Relaxed structures from a DFT study of randomly placed Ru vacancies in RuAl (Pm-3m); 11.8 per 100 lattice sites, or 24% of the Ru sites

They can include metastable forms, forms that only their symmetry keeps from distorting, and reference structures, such as a clean host or a free molecule. Many lattices were held, and may come from another functional. Learned potentials proposed many of the starting structures, and made any amorphous part.

A periodic cell (106 Al and 81 Ru atoms), relaxed in PBEsol with the lattice free:
187
Lattice="-0.0135 -11.831 5.9252 2.9372 -5.8866 -11.7992 14.7996 2.9746 2.9625" pbc="T T T"
Al 4.425 -7.36 -10.331
Ru 5.924 -8.848 -8.861
Ru 8.831 -5.868 -8.875
Ru 11.816 -5.878 -8.859
Ru 2.903 -5.888 -8.801
Ru 5.813 -5.901 -8.753
Ru 17.702 -2.883 -8.743
Al 7.353 -10.305 -7.367
Al 4.393 -7.451 -7.41
Al 7.357 -7.367 -7.351
Al 13.281 -7.371 -7.39
Al 10.342 -7.334 -7.385
Al 13.269 -4.377 -7.386
Al 4.384 -4.34 -7.396
Al 4.397 -13.252 -7.328
Al 4.395 -10.283 -7.303
Al 7.371 -4.462 -7.342
Al 10.338 -4.418 -7.347
Al 16.254 -4.391 -7.33
Ru 2.915 -14.763 -5.856
Ru 5.95 -11.83 -5.873
Ru 8.835 -11.792 -5.87
Ru 8.869 -8.881 -5.891
Ru 11.873 -8.862 -5.921
Ru 17.67 -8.819 -5.877
Ru 2.94 -8.737 -5.877
Ru 8.814 -5.889 -5.893
Ru 11.844 -5.877 -5.872
Ru 14.773 -5.855 -5.875
Ru 11.848 -2.941 -5.874
Ru 5.837 -14.736 -5.844
Ru 2.978 -3.045 -5.835
Al 4.456 -10.331 -4.479
Al 1.429 -4.465 -4.461
Al 16.321 -4.481 -4.503
Al 16.321 -1.417 -4.471
Al 4.427 -16.234 -4.361
Al 7.343 -16.237 -4.407
Al 10.307 -16.211 -4.393
Al 4.366 -13.282 -4.375
Al 7.426 -13.306 -4.388
Al 13.28 -13.261 -4.365
Al 10.283 -13.243 -4.408
Al 10.363 -10.358 -4.404
Al 7.36 -10.293 -4.384
Al 13.297 -10.296 -4.428
Al 4.404 -7.361 -4.369
Al 7.37 -7.38 -4.418
Al 10.362 -7.366 -4.402
Al 13.343 -7.359 -4.408
Al 16.246 -7.326 -4.411
Al 4.413 -4.414 -4.422
Al 7.415 -4.441 -4.429
Al 10.316 -4.408 -4.424
Al 13.315 -4.429 -4.395
Al 10.342 -1.467 -4.437
Al 13.317 -1.467 -4.42
Al 16.271 -10.276 -4.339
Ru 14.766 -14.776 -2.95
Ru 11.863 -11.801 -2.964
Ru 2.933 -8.903 -2.987
Ru 14.821 -8.861 -2.972
Ru 11.86 -8.848 -2.957
Ru 5.835 -5.849 -3.009
Ru 5.914 -2.948 -2.985
Ru 11.844 -2.94 -2.953
Ru 5.945 -14.758 -2.877
Ru 8.835 -14.761 -2.879
Ru 11.753 -14.716 -2.919
Ru 2.945 -11.814 -2.939
Ru 5.866 -11.82 -2.948
Ru 8.87 -8.854 -2.946
Ru 5.893 -8.829 -2.94
Ru 8.853 -5.885 -2.941
Ru 11.844 -5.865 -2.9
Ru 8.835 -2.915 -2.927
Al 13.331 -13.319 -1.456
Al 7.425 -13.238 -1.469
Al 16.305 -10.358 -1.451
Al 7.388 -10.328 -1.49
Al 10.344 -10.326 -1.478
Al 13.305 -10.33 -1.47
Al 1.483 -7.382 -1.473
Al 4.373 -7.37 -1.503
Al 7.387 -7.374 -1.465
Al 10.338 -7.369 -1.45
Al 13.308 -7.353 -1.454
Al 16.259 -7.364 -1.499
Al 1.476 -4.445 -1.467
Al 1.468 -1.462 -1.469
Al 4.458 -1.513 -1.497
Al 7.355 -1.462 -1.467
Al 13.37 -1.5 -1.535
Al 10.379 -1.441 -1.462
Al 4.438 -13.355 -1.442
Al 10.299 -13.278 -1.435
Al 16.166 -13.246 -1.436
Al 1.443 -10.353 -1.446
Al 4.42 -10.327 -1.44
Al 4.446 -4.374 -1.439
Al 7.389 -4.404 -1.433
Al 10.349 -4.419 -1.445
Al 13.251 -4.355 -1.399
Al 16.254 -4.399 -1.413
Ru 2.975 -11.916 0.039
Ru 5.94 -11.822 0.009
Ru 8.852 -11.82 0.034
Ru 11.82 -11.828 -0.02
Ru 14.768 -11.816 0.025
Ru 2.944 -8.857 0.005
Ru 8.855 -8.869 0.014
Ru 14.818 -8.875 -0.037
Ru 11.818 -8.849 0.021
Ru 2.961 -5.879 0.002
Ru 5.884 -5.913 -0.01
Ru 8.841 -5.875 0.043
Ru 14.775 -5.864 -0.007
Ru 2.948 -2.962 -0.01
Ru 8.944 -2.903 0.025
Ru 14.801 -2.917 -0.004
Ru 3.008 -0.004 -0.045
Ru 5.917 0.017 -0.023
Ru 8.847 0.019 -0.023
Ru 14.801 -0.021 -0.008
Ru 5.896 -8.849 0.065
Ru 11.823 -5.889 0.057
Al 1.447 -13.316 1.523
Al 4.482 -13.308 1.514
Al 7.358 -13.249 1.533
Al 4.421 -10.369 1.486
Al 1.459 -10.339 1.491
Al 7.384 -10.347 1.521
Al 10.363 -10.309 1.524
Al 13.281 -10.301 1.506
Al 16.297 -10.335 1.478
Al 1.477 -7.412 1.489
Al 10.326 -7.403 1.508
Al 13.325 -7.385 1.497
Al 4.4 -7.345 1.527
Al 7.363 -7.346 1.514
Al 4.475 -4.468 1.503
Al 1.439 -4.403 1.488
Al 7.332 -4.418 1.468
Al 10.352 -4.411 1.489
Al 13.311 -4.412 1.502
Al 4.44 -1.465 1.458
Al 7.384 -1.484 1.459
Al 10.364 -1.416 1.507
Al 13.309 -1.437 1.513
Al 10.362 1.454 1.471
Al 13.321 1.476 1.464
Ru 14.824 -11.833 2.932
Ru 8.856 -2.967 2.931
Ru 2.955 -11.83 2.97
Ru 8.88 -11.807 2.994
Ru 11.849 -11.83 3.004
Ru 2.985 -8.878 2.994
Ru 5.9 -8.865 2.966
Ru 14.782 -8.854 2.989
Ru 8.805 -8.837 3.021
Ru 11.837 -8.827 3.023
Ru 2.875 -5.872 3.014
Ru 8.867 -5.902 2.991
Ru 14.765 -5.887 2.998
Ru 11.803 -5.835 3.026
Ru 5.904 -2.949 2.952
Ru 14.749 -2.935 2.983
Ru 11.858 -0.023 2.993
Ru 14.801 0.036 2.955
Al 4.459 -7.394 4.419
Al 7.393 -4.478 4.428
Al 10.345 -4.404 4.432
Al 1.464 -10.377 4.454
Al 13.292 -10.354 4.478
Al 4.462 -10.309 4.478
Al 7.333 -10.328 4.45
Al 10.373 -10.338 4.465
Al 7.344 -7.352 4.486
Al 10.338 -7.361 4.465
Al 13.304 -7.338 4.494
Al 13.277 -4.429 4.47
Al 13.344 -1.43 4.469
Ru 8.888 -8.86 5.937
Ru 14.758 -8.864 5.943
Ru 11.807 -8.793 5.959
Ru 14.744 -5.859 5.99
Al 13.303 -7.366 7.432

A periodic cell (106 Al and 81 Ru atoms), relaxed in PBEsol with the lattice free:
187
Lattice="-2.9516 5.9077 -11.8247 2.9499 -11.7962 -5.9025 -14.7877 -2.9605 0.0041" pbc="T T T"
Al -10.385 -7.387 -16.254
Al -7.392 -7.353 -16.262
Al -4.438 -4.414 -16.269
Al -13.312 -7.37 -16.213
Al -4.393 -7.403 -16.195
Al -7.46 -4.356 -16.175
Al -1.474 -4.387 -16.23
Ru -8.902 -8.791 -14.761
Ru -8.922 -5.89 -14.767
Ru -2.966 -5.889 -14.782
Ru -5.918 -2.957 -14.789
Ru -2.972 -2.967 -14.755
Ru 0.026 -5.831 -14.744
Ru -14.733 -3.038 -14.712
Al -13.263 -10.305 -13.305
Al -10.41 -10.278 -13.338
Al -13.286 -7.396 -13.268
Al -7.394 -7.367 -13.271
Al -4.452 -7.359 -13.338
Al -1.489 -7.382 -13.297
Al -10.355 -4.474 -13.291
Al -4.478 -4.46 -13.297
Al -13.316 -4.428 -13.281
Al -7.397 -4.415 -13.328
Al -1.471 -4.409 -13.294
Al -16.245 -1.491 -13.28
Al -13.3 -1.476 -13.322
Al -7.419 -1.489 -13.299
Al -4.421 -1.456 -13.282
Al -1.506 -1.466 -13.342
Al -10.329 -1.447 -13.326
Al -7.397 1.478 -13.312
Al -4.438 1.487 -13.334
Al -10.387 -7.38 -13.25
Ru -11.813 -2.956 -11.892
Ru -11.812 2.983 -11.86
Ru -5.931 2.976 -11.89
Ru -11.841 -8.852 -11.767
Ru -8.892 -8.871 -11.814
Ru -5.883 -8.893 -11.827
Ru -2.966 -8.871 -11.814
Ru 0 -8.851 -11.822
Ru -11.931 -5.878 -11.807
Ru -8.867 -5.889 -11.837
Ru -5.937 -5.91 -11.791
Ru -2.982 -5.906 -11.844
Ru 0.003 -5.868 -11.816
Ru -5.916 -2.965 -11.832
Ru -8.924 -2.945 -11.822
Ru -2.861 -2.942 -11.797
Ru -14.779 0.025 -11.813
Ru -11.843 -0.049 -11.819
Ru -8.867 0.017 -11.83
Ru -5.909 0.031 -11.808
Ru -2.947 -0.003 -11.812
Ru -14.79 2.979 -11.808
Ru -8.842 2.986 -11.83
Ru -2.962 2.965 -11.848
Al -16.254 -1.499 -10.386
Al -7.399 -1.468 -10.362
Al -10.385 1.476 -10.366
Al -4.421 4.43 -10.358
Al -10.384 -10.352 -10.279
Al -13.315 -10.342 -10.308
Al -7.4 -10.307 -10.336
Al -4.441 -10.337 -10.333
Al -10.338 -7.371 -10.33
Al -7.418 -7.409 -10.313
Al -4.44 -7.391 -10.322
Al -1.473 -7.366 -10.341
Al -13.356 -7.345 -10.299
Al -13.226 -4.364 -10.265
Al -10.383 -4.407 -10.298
Al -7.411 -4.417 -10.328
Al -4.424 -4.399 -10.327
Al -1.493 -4.432 -10.334
Al -13.283 -1.532 -10.347
Al -10.366 -1.465 -10.3
Al -4.42 -1.513 -10.333
Al -1.483 -1.474 -10.336
Al -16.239 1.511 -10.325
Al -13.301 1.506 -10.332
Al -7.355 1.524 -10.338
Al -4.44 1.539 -10.346
Ru -8.833 -11.833 -8.893
Ru -5.912 -8.882 -8.855
Ru -0.016 -8.854 -8.858
Ru -2.957 -5.901 -8.852
Ru -14.783 -3.049 -8.903
Ru -14.768 -0.067 -8.905
Ru -5.897 0.007 -8.866
Ru -2.972 0.019 -8.875
Ru -8.828 0.051 -8.856
Ru -8.887 3.001 -8.883
Ru -2.925 2.994 -8.878
Ru -8.891 -8.882 -8.814
Ru -2.968 -8.899 -8.832
Ru -11.845 -8.832 -8.822
Ru -8.905 -5.894 -8.841
Ru -5.907 -5.887 -8.842
Ru -0.029 -5.847 -8.83
Ru -8.895 -2.922 -8.835
Ru -5.921 -2.938 -8.845
Ru -11.833 0.002 -8.825
Ru -11.857 -5.887 -8.708
Al -7.32 1.546 -7.465
Al -10.372 -13.259 -7.424
Al -7.382 -10.369 -7.395
Al -13.269 -10.332 -7.408
Al -10.406 -10.349 -7.401
Al 1.459 -10.335 -7.41
Al -13.323 -7.388 -7.358
Al -4.418 -7.372 -7.364
Al -1.51 -7.378 -7.355
Al -7.418 -7.343 -7.384
Al -13.322 -4.46 -7.396
Al -7.421 -4.455 -7.375
Al -10.33 -4.396 -7.384
Al -4.403 -4.426 -7.422
Al -13.284 -1.518 -7.398
Al -4.425 -1.462 -7.41
Al -1.487 -1.511 -7.405
Al -10.285 -1.405 -7.352
Al -7.386 -1.439 -7.367
Al -10.336 1.476 -7.378
Al -4.439 1.475 -7.382
Al -1.478 1.472 -7.388
Al -4.449 -10.378 -7.348
Al -1.491 -10.328 -7.331
Al -10.329 -7.396 -7.327
Al -1.536 -4.488 -7.292
Ru -11.821 -14.712 -5.896
Ru -11.842 -11.809 -5.915
Ru -0.031 -11.812 -5.875
Ru -2.998 -8.878 -5.875
Ru -8.881 -8.842 -5.855
Ru -5.955 -8.833 -5.907
Ru 0.033 -8.798 -5.905
Ru -5.905 -5.887 -5.908
Ru 0.062 -5.864 -5.902
Ru -14.709 -3.032 -5.947
Ru -5.884 -2.952 -5.909
Ru -2.962 -2.962 -5.934
Ru -8.878 -2.945 -5.905
Ru -14.76 -0.014 -5.923
Ru -11.835 -0.008 -5.908
Ru -2.912 -0.038 -5.92
Ru -8.925 -11.773 -5.848
Ru -5.908 -11.775 -5.844
Al -10.444 -10.288 -4.462
Al -1.49 -7.358 -4.453
Al -7.409 -7.323 -4.457
Al -4.39 -4.466 -4.459
Al -13.267 -4.423 -4.456
Al -10.365 -4.418 -4.467
Al -10.404 -1.538 -4.503
Al -4.47 -1.441 -4.483
Al -4.431 1.449 -4.489
Al -7.413 -10.33 -4.386
Al -10.252 -7.462 -4.355
Al -13.285 -7.413 -4.449
Al -4.468 -7.39 -4.419
Al 1.517 -7.415 -4.369
Al -7.377 -4.415 -4.44
Al -1.503 -4.4 -4.449
Al -7.335 -1.558 -4.373
Al -13.296 -1.518 -4.446
Al -1.475 -1.536 -4.435
Al -1.459 1.479 -4.437
Ru -11.81 -5.967 -3.07
Ru -8.844 -5.883 -2.976
Ru -5.917 -5.881 -2.973
Ru -2.985 -5.898 -2.96
Ru -0.004 -5.88 -2.993
Ru -14.799 -2.979 -2.993
Ru -8.901 -2.94 -2.981
Ru 0.019 -2.95 -2.977
Ru -5.96 -0.029 -2.999
Ru -3.016 -0.023 -2.967
Ru -11.83 -2.957 -2.95
Al -13.303 -4.425 -1.487
Al -10.357 -4.443 -1.474
Al -7.38 -4.4 -1.48
Al -1.49 -1.454 -1.5
Al -10.33 -1.441 -1.469
Al -7.397 -1.444 -1.493
Al -4.495 -1.427 -1.454

A periodic cell (106 Al and 81 Ru atoms), relaxed in PBEsol with the lattice free:
187
Lattice="-0.0055 -5.9088 11.791 -8.8655 8.8577 5.897 -11.8463 -8.8814 -2.9514" pbc="T T T"
Al -13.342 -7.399 -1.46
Al -10.373 -7.37 -1.454
Ru -14.769 -5.936 -0.061
Ru -8.937 -5.906 0.02
Ru -8.868 -2.95 0.018
Ru -5.915 -2.875 -0.014
Ru -11.886 -8.835 0.061
Al -13.343 -7.41 1.44
Al -13.324 -4.456 1.422
Al -4.437 -4.44 1.431
Al -10.354 -1.462 1.441
Al -10.355 -7.422 1.464
Al -10.35 -4.45 1.471
Al -7.4 -4.455 1.5
Al -16.276 -4.435 1.452
Al -13.362 -1.488 1.523
Al -7.397 -1.482 1.488
Al -4.459 -1.491 1.503
Al -1.508 -1.466 1.463
Al -4.462 1.466 1.472
Ru -8.89 -8.846 2.947
Ru -14.791 -6.024 2.901
Ru -5.846 -5.946 2.914
Ru -11.844 -3.014 2.928
Ru -2.947 -2.984 2.913
Ru -17.747 -2.919 2.94
Ru -17.798 -0.009 2.915
Ru -8.873 -0.003 2.927
Ru -2.993 -0.006 2.926
Ru -14.795 -3.044 2.96
Ru -8.911 -2.97 2.962
Ru -5.952 -2.974 2.957
Ru -11.814 0.006 2.976
Ru -5.931 0.026 2.973
Ru -5.903 2.954 2.977
Al -13.352 -10.371 4.431
Al -10.382 -10.321 4.378
Al -13.338 -7.425 4.397
Al -10.329 -7.412 4.415
Al -7.434 -7.347 4.403
Al -16.313 -4.477 4.395
Al -13.265 -4.473 4.41
Al -10.38 -4.452 4.424
Al -7.421 -4.492 4.363
Al -4.432 -4.402 4.434
Al -16.239 -1.454 4.409
Al -13.325 -1.513 4.414
Al -4.454 -1.506 4.398
Al -1.502 -1.486 4.419
Al -16.254 1.397 4.413
Al -13.336 1.448 4.381
Al -10.329 1.488 4.405
Al -7.445 1.512 4.384
Al -4.426 1.471 4.414
Al -13.29 4.414 4.447
Al -10.337 4.445 4.442
Al -7.375 4.412 4.434
Al -19.239 -1.494 4.46
Al -10.377 -1.521 4.46
Al -7.369 -1.433 4.46
Ru -11.832 -5.956 5.844
Ru -14.797 -5.923 5.842
Ru -8.892 2.95 5.842
Ru -11.841 -11.842 5.87
Ru -14.816 -8.898 5.886
Ru -11.871 -8.89 5.856
Ru -8.876 -8.891 5.874
Ru -8.891 -5.877 5.932
Ru -5.921 -5.921 5.863
Ru -17.758 -3.001 5.866
Ru -14.79 -2.979 5.893
Ru -8.841 -2.961 5.885
Ru -5.928 -2.969 5.927
Ru -2.966 -2.896 5.903
Ru -17.756 -0.002 5.895
Ru -14.736 -0.018 5.929
Ru -11.839 0.013 5.868
Ru -14.783 2.933 5.867
Ru -11.832 5.906 5.897
Ru -8.866 5.915 5.889
Ru -8.903 0.02 5.95
Al -13.315 -4.484 7.342
Al -10.37 -4.36 7.339
Al -16.288 -1.496 7.334
Al -13.322 -10.383 7.366
Al -10.374 -10.35 7.412
Al -16.274 -7.402 7.354
Al -13.348 -7.363 7.379
Al -10.362 -7.435 7.351
Al -7.379 -7.389 7.379
Al -4.457 -7.374 7.388
Al -16.258 -4.479 7.388
Al -7.372 -4.463 7.42
Al -4.45 -4.458 7.378
Al -1.499 -4.439 7.372
Al -19.24 -1.481 7.386
Al -13.236 -1.473 7.368
Al -10.389 -1.52 7.387
Al -7.424 -1.501 7.385
Al -4.442 -1.503 7.393
Al -16.275 1.498 7.37
Al -13.242 1.477 7.352
Al -10.393 1.514 7.375
Al -7.437 1.534 7.38
Al -4.429 1.466 7.361
Al -10.311 4.397 7.378
Al -7.404 4.414 7.36
Ru -8.864 -11.851 8.848
Ru -14.797 -8.895 8.826
Ru -5.893 -8.907 8.819
Ru -17.808 -5.937 8.831
Ru -11.783 -5.881 8.827
Ru -14.751 -2.95 8.814
Ru -8.882 0.018 8.841
Ru -5.938 -0.005 8.779
Ru -5.949 2.937 8.841
Ru -11.898 -14.71 8.88
Ru -11.883 -8.903 8.856
Ru -8.88 -8.851 8.854
Ru -8.837 -5.907 8.879
Ru -2.995 -5.917 8.887
Ru -17.734 -2.966 8.856
Ru -11.851 -2.98 8.857
Ru -5.93 -2.987 8.867
Ru -2.94 -3.004 8.91
Ru -14.816 -0.01 8.859
Ru -11.774 2.937 8.864
Ru -8.868 5.9 8.881
Al -13.336 -10.358 10.334
Al -10.359 -10.338 10.287
Al -7.413 -10.315 10.329
Al -16.277 -7.399 10.277
Al -13.335 -7.371 10.26
Al -7.393 -7.389 10.292
Al -4.44 -7.385 10.315
Al -19.228 -4.464 10.302
Al -13.382 -4.46 10.296
Al -4.444 -4.457 10.342
Al -1.412 -4.497 10.269
Al -16.232 -4.432 10.28
Al -7.471 -4.423 10.292
Al -13.32 -1.473 10.329
Al -10.343 -1.473 10.254
Al -7.414 -1.5 10.312
Al -4.43 -1.529 10.335
Al -13.262 1.416 10.3
Al -10.378 1.421 10.314
Al -7.406 1.453 10.329
Al -10.347 4.433 10.336
Al -7.38 4.451 10.317
Al -10.364 -7.376 10.354
Al -10.296 -4.497 10.356
Al -16.241 -1.532 10.363
Ru -11.836 -8.884 11.786
Ru -14.8 -8.842 11.759
Ru -17.722 -5.902 11.762
Ru -14.809 -5.898 11.788
Ru -11.939 -5.901 11.807
Ru -5.946 -3.07 11.796
Ru -17.803 -2.983 11.815
Ru -11.763 -2.975 11.756
Ru -8.895 -2.98 11.833
Ru -14.774 0.013 11.797
Ru -11.85 -0.048 11.82
Ru -8.886 -0.002 11.783
Ru -5.886 -0.024 11.772
Ru -11.784 2.928 11.807
Ru -8.88 5.872 11.802
Al -16.28 -1.489 13.243
Al -4.43 -1.491 13.243
Al -16.255 -7.397 13.282
Al -16.235 -4.458 13.283
Al -10.359 -4.486 13.25
Al -19.28 -4.445 13.276
Al -13.301 -4.382 13.307
Al -7.47 -4.397 13.336
Al -13.262 -1.564 13.276
Al -10.362 -1.494 13.292
Al -7.395 -1.484 13.281
Al -7.379 1.448 13.256
Al -10.348 1.458 13.265
Ru -14.775 -2.975 14.736
Ru -8.887 0.005 14.728
Ru -11.813 -0.028 14.78
Ru -5.937 -0.005 14.757
Al -10.349 1.523 16.241
Al -7.445 1.526 16.161
